Relaxed structures: amorphous Ta53Sc47 oxide

A learned potential made each cell by melting and quenching, and DFT then relaxed it at 0 K.

A cell of the glass, with its volume free (O69Sc16Ta18), relaxed in r2SCAN+rVV10:
103
Lattice="10.9253 0 0 0 10.9253 0 0 0 10.9253" pbc="T T T"
O 6.215 9.679 0.03
Ta 0.439 6.303 0.116
Ta 8.071 5.702 0.16
O 7.146 7.28 0.301
O 0.979 0.309 0.499
Ta 10.876 1.852 0.503
O 3.927 4.65 0.598
O 3.432 8.935 0.561
Ta 7.883 10.532 0.635
O 9.106 1.187 0.843
Sc 3.737 2.504 0.767
O 7.944 3.863 1.085
O 9.739 5.775 1.23
Sc 5.336 8.224 1.226
O 5.854 2.23 1.447
Sc 2.69 10.411 1.564
O 8.616 9.151 1.686
O 1.313 5.686 1.84
O 0.184 2.877 2.052
Ta 3.276 5.297 2.251
O 3.325 1.158 2.395
O 4.02 7.07 2.42
O 2.81 3.44 2.467
O 7.026 10.88 2.51
O 1.2 9.709 2.713
Sc 6.801 3.482 2.787
O 4.459 9.701 2.783
Sc 10.489 4.826 2.925
O 5.255 4.681 3.002
Sc 5.135 0.675 3.14
O 6.538 8.024 3.058
Ta 7.82 9.371 3.49
Sc 1.738 2.318 3.668
O 8.785 3.808 3.807
O 9.521 10.114 3.904
O 10.183 6.457 4.025
Sc 4.676 8.086 4.007
O 5.818 2.386 4.18
O 2.902 5.238 4.207
Ta 0.431 10.291 4.24
O 10.69 1.358 4.287
O 0.509 3.878 4.611
O 1.954 0.498 4.833
Sc 4.784 4.296 4.959
O 6.818 10.143 5.019
Ta 9.518 2.578 5.083
O 4.55 0.606 5.207
O 7.975 1.597 5.241
O 5.465 6.324 5.164
O 8.523 8.25 5.406
O 0.524 8.829 5.357
O 2.834 2.855 5.494
O 3.598 8.185 5.709
Ta 1.883 4.757 5.844
Ta 10.078 7.026 5.774
O 1.127 6.463 5.994
Ta 6.119 1.527 6.062
Ta 3.046 1.03 6.431
O 5.888 3.271 6.512
O 3.649 5.172 6.568
O 9.383 5.545 6.621
Ta 7.667 9.48 6.728
Ta 4.713 6.913 6.783
Sc 1.864 8.395 6.898
O 9.64 2.571 6.99
O 6.033 8.457 7.083
O 9.364 10.277 7.229
O 2.359 10.393 7.221
O 0.791 4.135 7.35
O 7.091 0.374 7.444
O 10.744 7.924 7.545
O 4.644 1.133 7.553
O 2.072 1.845 8.042
O 3.149 7.224 8.031
Sc 9.578 4.295 8.257
O 5.744 6.246 8.251
O 8.217 8.411 8.35
Sc 9.047 1.133 8.459
O 10.832 0.032 8.945
O 3.051 4.377 8.933
Ta 10.16 9.121 8.915
Ta 1.542 3.447 9.041
O 4.582 9.362 9.004
O 8.084 3.003 9.099
Sc 6.362 8 9.231
O 1.568 9.068 9.199
Sc 1.852 0.188 9.302
Sc 5.176 0.357 9.444
O 8.82 5.766 9.447
O 10.517 2.505 9.611
Sc 4.701 5.134 9.694
O 0.324 4.945 9.763
Ta 3.225 8.19 9.774
O 5.088 2.735 9.928
O 8.845 10.058 10.027
O 7.03 0.945 10.165
O 6.509 4.787 10.369
O 4.798 7.113 10.401
O 10.51 7.872 10.418
O 3.527 0.586 10.572
Ta 6.853 2.832 10.608
O 2.17 6.74 10.563
O 1.822 2.687 10.795

A cell of the glass, with its volume free (O65Sc15Ta17), relaxed in r2SCAN+rVV10:
97
Lattice="10.7281 0 0 0 10.7281 0 0 0 10.7281" pbc="T T T"
O 5.368 6.308 0.055
O 5.979 0.426 0.282
Ta 6.995 2.042 0.273
O 2.721 5 0.268
O 7.617 8.407 0.322
O 10.521 10.457 0.447
Ta 9.34 4.662 0.533
O 7.606 5.399 0.563
Sc 1.826 3.259 0.715
O 10.292 6.31 0.667
Sc 9.781 8.375 0.669
Ta 2.727 8.797 0.773
O 8.367 1.394 1.445
O 5.957 2.992 1.424
Sc 1.577 6.283 1.505
O 1.008 8.345 1.456
O 2.823 10.597 1.502
O 3.434 7.239 1.628
Ta 6.432 6.287 1.783
O 3.227 2.637 2.008
Ta 9.922 0.413 2.054
O 0.488 1.976 2.092
O 9.262 3.963 2.233
O 1.118 4.49 2.278
O 8.925 9.534 2.395
O 5.794 7.912 2.557
O 5.418 5.158 2.873
O 7.968 6.685 2.982
Ta 4.762 3.007 3.108
Sc 2.168 0.985 3.163
Ta 0.014 3.573 3.525
Sc 7.425 8.662 3.512
O 0.371 10.601 3.521
O 4.297 1.17 3.58
O 1.977 6.691 3.637
Sc 3.987 7.244 3.577
O 3.618 9.125 3.783
O 6.401 2.669 4.178
O 6.319 10.128 4.181
O 9.28 2.504 4.37
O 1.324 2.553 4.546
O 10.49 5.159 4.544
O 10.203 7.878 4.548
O 4.026 3.871 4.557
Ta 4.612 10.386 4.78
Sc 8.717 6.394 4.963
O 2.475 0.335 5.187
O 7.603 4.738 5.193
Ta 1.017 6.702 5.24
O 4.753 6.654 5.382
Sc 0.164 9.587 5.367
Ta 7.789 2.779 5.46
Sc 5.555 4.828 5.467
O 7.22 7.772 5.521
O 10.432 0.8 6.133
O 2.133 5.513 6.111
O 5.133 0.954 6.167
O 1.576 8.307 6.22
O 7.736 0.999 6.282
Ta 1.436 1.537 6.312
O 4.56 9.177 6.4
O 10.055 6.509 6.693
O 5.992 3.307 6.823
Ta 5.749 7.575 6.845
O 9.427 9.342 6.899
O 3.118 2.476 7.164
O 0.716 3.105 7.284
O 8.463 3.348 7.286
O 6.312 5.843 7.392
Ta 8.857 0.207 7.553
Sc 2.286 4.366 7.62
O 1.697 0.128 7.655
Ta 4.83 1.9 7.677
Sc 3.036 9.201 7.791
O 4.075 7.411 8.197
Sc 7.009 4.211 8.437
O 6.519 8.483 8.372
Ta 10.297 6.605 8.531
O 4.479 0.277 8.636
Sc 9.963 3.257 8.592
O 3.995 4.703 8.631
O 10.024 1.216 8.718
O 1.084 5.587 8.707
O 9.03 5.325 9.053
O 7.674 10.723 9.09
O 5.916 2.539 9.291
O 10.178 8.249 9.431
Sc 0.99 0.446 9.564
Ta 3.79 6.166 9.806
O 2.443 9.822 9.803
Ta 6.468 9.402 10.016
O 2.333 1.803 10.106
O 8.246 3.223 10.069
O 2.317 7.388 10.137
O 0.03 3.603 10.441
Sc 3.891 0.565 10.592
O 4.684 9.094 10.682

A cell of the glass, with its volume free (O69Sc16Ta18), relaxed in r2SCAN+rVV10:
103
Lattice="10.9772 0 0 0 10.9772 0 0 0 10.9772" pbc="T T T"
O 8.489 3.349 0.127
Ta 1.451 3.13 0.25
O 2.255 1.103 0.316
O 6.014 2.333 0.387
O 0.182 4.593 0.376
O 2.093 7.159 0.45
O 7.152 10.812 0.675
O 0.696 10.049 0.772
Ta 7.882 1.679 0.877
Sc 9.248 5.015 0.925
O 3.352 3.123 0.973
O 7.154 5.573 0.971
O 9.618 1.055 1.135
O 4.349 0.367 1.2
Ta 2.54 10.259 1.374
O 3.878 8.792 1.507
O 6.588 7.972 1.594
Sc 5.685 9.785 1.644
O 0.998 2.877 2.13
O 4.388 5.966 2.238
Sc 10.418 10.614 2.162
Sc 2.686 7.098 2.316
Ta 6.189 6.336 2.437
O 7.53 2.017 2.697
Sc 3.109 2.221 2.807
O 9.749 4.673 2.813
O 8.969 9.435 2.776
O 2.15 0.452 2.921
O 1.408 5.679 2.868
O 1.816 8.984 2.965
Ta 0.442 4.249 3.495
O 6.116 10.385 3.531
O 4.906 1.94 3.635
O 7.249 5.938 3.888
Ta 6.55 1.317 4.158
O 2.289 3.389 4.229
O 5.05 7.67 4.239
O 10.78 10.614 4.225
Ta 9.034 9.414 4.639
Ta 1.825 10.097 4.619
O 3.704 10.09 4.822
O 8.487 0.482 4.854
O 10.494 2.704 4.884
O 9.732 7.731 4.908
O 4.433 4.885 4.975
O 0.713 4.956 5.343
O 7.33 8.745 5.298
Ta 5.471 9.54 5.281
O 6.85 2.604 5.506
O 1.458 0.805 5.631
Sc 8.156 6.64 5.569
Ta 10.311 1.052 5.755
Ta 2.655 4.416 5.792
Ta 4.679 6.693 5.83
O 1.419 8.849 5.879
O 5.909 0.259 5.954
O 2.716 6.449 5.994
O 3.707 2.666 6.385
Sc 5.682 3.927 6.405
O 6.317 5.969 6.433
O 9.013 5.16 6.575
O 9.841 10.052 6.55
O 4.868 8.408 6.733
Sc 10.621 3.912 6.789
O 8.998 1.777 7.054
Sc 7.106 1.355 7.261
O 1.689 3.763 7.332
Sc 1.335 7.452 7.33
Ta 2.281 1.754 7.419
O 0.255 1.852 7.431
O 4.154 5.075 7.463
O 8.769 7.542 7.603
O 6.464 3.079 8.022
O 7.529 10.373 7.963
O 2.13 0.028 8.064
O 0.156 5.967 8.119
Ta 9.468 9.295 8.312
Ta 9.137 5.805 8.484
O 9.579 3.926 8.685
O 0.194 8.566 8.688
O 2.635 6.968 8.871
Sc 9.695 1.923 9.05
O 3.036 2.183 9.162
O 10.079 10.867 9.224
Ta 3.807 5.283 9.294
O 7.368 5.635 9.265
O 5.256 0.576 9.459
O 7.805 1.324 9.703
Ta 6.822 10.428 9.728
Sc 1.103 10.902 9.81
Sc 6.792 3.705 9.856
O 4.767 3.785 9.902
O 8.168 8.869 9.868
O 0.414 2.067 10.079
O 2.196 4.615 10.052
Sc 0.808 6.229 10.178
O 4.948 6.511 10.158
O 9.658 6.4 10.341
O 5.624 9.011 10.32
Sc 3.62 8.141 10.374
O 2.768 9.852 10.391
Sc 6.92 7.283 10.535
Ta 4.245 1.77 10.673

A cell of the glass, with its volume free (O69Sc16Ta18), relaxed in r2SCAN+rVV10:
103
Lattice="10.9098 0 0 0 10.9098 0 0 0 10.9098" pbc="T T T"
O 3.526 8.283 0.132
O 8.962 0.209 0.276
O 7.194 2.192 0.368
O 1.381 6.723 0.452
Sc 5.724 0.703 0.561
O 0.266 1.498 0.742
O 8.779 7.964 0.677
Ta 0.159 5.297 0.804
Sc 1.658 8.794 0.932
Ta 9.026 2.054 1.126
O 4.72 2.578 1.148
O 6.53 9.785 1.167
O 6.718 5.85 1.326
O 9.758 3.797 1.434
O 3.592 5.991 1.549
O 2.352 10.601 1.678
O 10.876 9.575 1.89
Ta 0.773 0.399 2.338
O 10.046 6.213 2.25
O 1.197 4.622 2.377
O 5.508 0.584 2.631
Sc 9.615 8.116 2.571
O 9.711 0.954 2.694
O 8.001 2.656 2.762
O 5.014 8.045 2.862
Sc 3.926 1.688 3.042
O 1.855 1.975 2.998
Ta 6.528 6.598 2.991
O 1.864 7.851 2.96
Ta 3.465 6.887 3.098
O 7.623 8.146 3.113
Sc 6.257 9.751 3.221
Sc 9.306 4.478 3.338
Ta 1.66 3.686 3.924
O 7.799 5.7 4.04
O 5.014 5.876 4.019
O 10.653 3.121 4.086
O 3.612 3.397 4.101
Ta 8.541 1.451 4.238
O 8.082 10.485 4.242
O 0.794 10.753 4.321
O 2.329 5.754 4.377
O 10.459 8.331 4.47
O 3.443 0.33 4.606
O 10.334 5.652 4.92
Ta 0.815 6.96 4.951
O 8.367 3.28 5.086
O 5.574 9.615 5.095
O 6.852 1.427 5.5
O 2.508 8.453 5.53
Sc 4.537 4.626 5.586
Ta 2.169 10.373 5.562
O 9.763 1.141 5.673
Sc 9.632 9.835 5.67
O 1.404 3.683 5.895
Sc 8.391 6.045 6.089
Sc 10.349 3.125 6.159
O 6.567 5.088 6.249
O 8.493 8.1 6.264
Ta 6.221 10.662 6.407
O 5.177 3.025 6.578
Ta 7.029 3.231 6.556
O 0.984 6.709 6.757
O 3.435 5.483 6.894
O 0.373 9.656 6.873
O 8.973 4.424 7.059
O 8.045 10.456 7.119
O 2.252 0.573 7.181
O 4.834 0.502 7.386
Sc 2.87 7.344 7.459
O 5.956 9.013 7.622
Sc 1.866 4.51 7.746
Ta 7.76 8.452 8.029
O 7.781 2.411 8.088
O 0.057 3.416 8.231
O 8.106 6.606 8.308
O 2.865 9.275 8.329
Ta 1.09 10.15 8.601
O 10.658 0.734 8.706
Ta 3.635 1.233 8.698
O 2.505 2.839 8.765
Sc 8.585 0.774 9.001
Sc 9.026 4.144 9.011
O 2.031 6.1 9.016
O 4.321 7.146 8.964
O 9.013 9.349 9.14
O 5.094 2.421 9.342
Sc 4.769 9.035 9.475
O 1.968 0.699 9.741
O 6.877 10.788 9.716
Ta 0.684 2.241 9.77
O 7.185 4.522 9.939
O 6.777 8.142 9.904
O 4.299 0.081 10.086
O 9.534 2.493 10.098
O 0.729 9.124 10.058
O 4.394 4.897 10.369
O 9.7 5.567 10.352
Ta 3.255 6.444 10.432
Sc 7.798 6.407 10.501
Ta 5.657 3.558 10.684
O 1.03 3.903 10.693
Ta 7.966 9.528 10.889

A cell of the glass, with its volume free (O65Sc15Ta17), relaxed in r2SCAN+rVV10:
97
Lattice="10.7088 0 0 0 10.7088 0 0 0 10.7088" pbc="T T T"
Ta 5.653 4.169 0.123
O 1.902 9.212 0.078
Ta 5.024 0.628 0.24
Sc 2.559 3.017 0.164
Sc 9.948 1.248 0.296
O 9.125 4.997 0.725
Sc 5.156 7.604 0.726
Sc 8.144 9.044 0.709
O 4.614 2.587 0.93
O 1.003 1.985 1.106
O 5.494 5.71 1.083
Sc 1.859 0.104 1.404
O 6.939 3.438 1.412
O 10.485 10.355 1.661
O 9.088 7.83 1.917
O 9.108 1.989 2.002
O 5.203 0.493 2.133
O 2.846 3.796 2.114
O 6.59 8.273 2.118
Ta 8.577 3.872 2.25
O 3.894 7.433 2.364
O 7.854 10.376 2.413
Sc 0.196 8.383 2.569
Ta 4.346 2.355 2.847
O 10.451 4.241 2.792
O 2.039 9.478 2.856
O 7.844 5.549 3.008
O 2.757 1.423 3.09
Sc 1.194 2.871 3.078
O 1.449 6.871 3.058
Sc 3.423 5.461 3.157
Ta 9.406 0.445 3.34
Ta 7.654 7.434 3.439
O 4.962 4.097 3.497
Ta 3.181 8.339 3.868
Sc 6.393 10.558 3.864
O 10.587 1.714 4.147
O 7.945 3.377 4.12
Sc 0.337 5.588 4.118
O 6.063 6.522 4.24
O 10.228 9.576 4.197
O 9.61 7.233 4.279
O 5.311 1.604 4.358
O 1.98 4.293 4.482
O 4.709 9.222 4.541
O 8.148 0.783 4.712
Ta 6.638 4.724 4.675
O 3.427 6.656 4.816
O 7.204 8.762 4.872
O 1.735 8.589 5.413
O 10.343 4.184 5.57
Ta 10.529 8.338 5.742
O 7.936 5.527 5.778
Sc 9.287 2.315 5.855
O 5.693 3.669 5.939
O 0.57 6.463 6.063
O 5.676 0.056 6.351
Ta 4.94 1.917 6.367
Ta 5.867 8.853 6.438
Sc 1.635 3.824 6.498
O 3.077 2.071 6.56
Sc 2.647 7.046 6.609
O 0.457 1.948 6.723
Ta 9.521 5.376 6.876
O 9.234 7.397 6.978
O 10.349 9.747 7.01
O 4.203 8.383 7.186
O 8.599 3.65 7.292
O 2.845 5.198 7.331
O 6.474 7.178 7.314
O 8.479 1.126 7.535
O 7.43 9.342 7.791
Ta 1.536 1.149 8.023
O 5.602 2.157 8.022
O 0.299 4.72 8.078
O 2.713 10.356 8.183
Ta 9.104 10.303 8.43
O 1.835 7.556 8.462
Ta 7.825 7.464 8.615
Sc 7.483 2.599 8.66
O 8.889 5.813 8.848
O 1.95 2.666 8.921
O 0.127 0.49 9.171
Sc 2.549 5.64 9.251
O 6.769 4.356 9.408
Ta 2.959 8.809 9.351
O 9.232 8.55 9.454
O 9.436 2.849 9.83
Ta 10.094 4.582 9.883
O 3.882 4.327 10.002
O 3.789 7.134 9.986
O 8.509 0.074 10.229
O 6.427 1.5 10.203
O 6.911 7.736 10.243
O 4.763 9.528 10.351
O 1.151 4.754 10.562
O 3.149 0.947 10.679

A cell of the glass, with its volume free (O69Sc16Ta18), relaxed in r2SCAN+rVV10:
103
Lattice="10.9592 0 0 0 10.9592 0 0 0 10.9592" pbc="T T T"
Sc 4.226 4.767 0.114
O 6.805 7.583 0.056
O 7.823 10.25 0.13
O 0.151 0.536 0.306
Ta 10.089 2.1 0.291
O 4.442 0.745 0.533
O 5.206 9.125 0.742
O 2.579 5.794 0.835
O 8.9 6.023 0.761
O 0.374 3.223 1.234
O 5.533 5.744 1.244
O 8.678 1.833 1.464
Ta 5.01 2.34 1.599
Ta 10.087 7.434 1.611
O 3.618 3.482 1.714
O 0.279 5.859 1.683
O 9.925 9.662 1.671
Sc 0.997 10.242 1.716
O 1.012 8.132 1.855
Ta 5.827 7.424 1.954
Ta 4.678 10.363 2.105
Ta 8.132 10.351 2.09
O 6.402 0.436 2.266
O 7.507 8.643 2.33
Ta 2.048 6.619 2.508
O 3.853 7.281 2.495
O 2.846 10.231 2.466
O 1.178 1.264 2.855
O 6.174 3.057 2.941
O 4.181 1.147 3.209
Sc 0.757 3.203 3.237
Sc 8.139 2.526 3.355
O 9.602 7.417 3.372
O 5.244 9.11 3.371
O 6.378 6.662 3.634
O 8.712 0.346 3.651
O 1.851 4.998 3.659
O 0.779 10.096 3.89
O 8.01 4.532 4.082
Ta 2.406 0.541 4.194
O 10.027 2.724 4.235
Sc 5.967 4.725 4.365
O 1.873 7.594 4.403
Sc 8.312 6.615 4.606
O 2.05 2.712 4.749
Sc 4.155 7.878 4.7
Sc 5.443 1.606 4.85
Sc 10.257 0.594 4.946
O 4.125 5.802 4.896
O 4.568 3.418 5.039
O 3.059 9.735 5.006
O 7.333 2.304 5.286
Ta 2.924 4.387 5.297
Ta 1.184 9.027 5.526
O 3.679 1.016 5.712
O 1.219 0.515 5.807
Sc 8.887 3.682 5.837
O 9.659 5.58 5.768
O 10.254 9.706 5.797
O 6.011 0.206 6.135
O 8.132 7.814 6.099
O 6.618 4.982 6.378
O 4.819 8.336 6.383
O 9.513 1.557 6.631
O 1.861 5.608 6.609
O 0.194 7.649 6.574
Sc 4.406 10.174 6.729
Sc 7.336 1.167 7.229
Sc 2.38 1.599 7.179
O 3.015 3.593 7.193
O 10.679 3.91 7.179
Ta 9.185 8.868 7.238
Ta 10.814 5.916 7.254
O 2.127 9.294 7.305
O 8.244 10.399 7.379
O 8.122 3.25 7.845
O 5.661 2.526 8.006
Ta 6.424 4.273 8.065
Ta 10.152 2.395 8.253
O 3.505 0.431 8.391
O 0.841 1.655 8.448
Ta 2.748 5.171 8.403
O 9.447 6.641 8.392
O 10.481 9.354 8.604
O 4.687 5.076 8.828
O 7.676 8.429 8.928
O 0.853 5.549 8.985
O 2.86 7.07 8.987
O 6.337 0.141 9.123
Ta 2.747 8.941 9.072
O 4.654 9.105 9.152
O 7.311 5.263 9.444
Sc 4.853 1.386 9.515
O 9.283 1.218 9.617
O 10.255 3.561 9.944
O 2.582 4.01 9.923
Ta 6.402 9.381 9.974
Ta 8.307 6.756 10.07
Sc 9.866 10.105 10.211
O 1.877 9.479 10.578
O 9.693 8.088 10.731
O 5.474 3.046 10.851
Sc 0.893 4.765 10.919
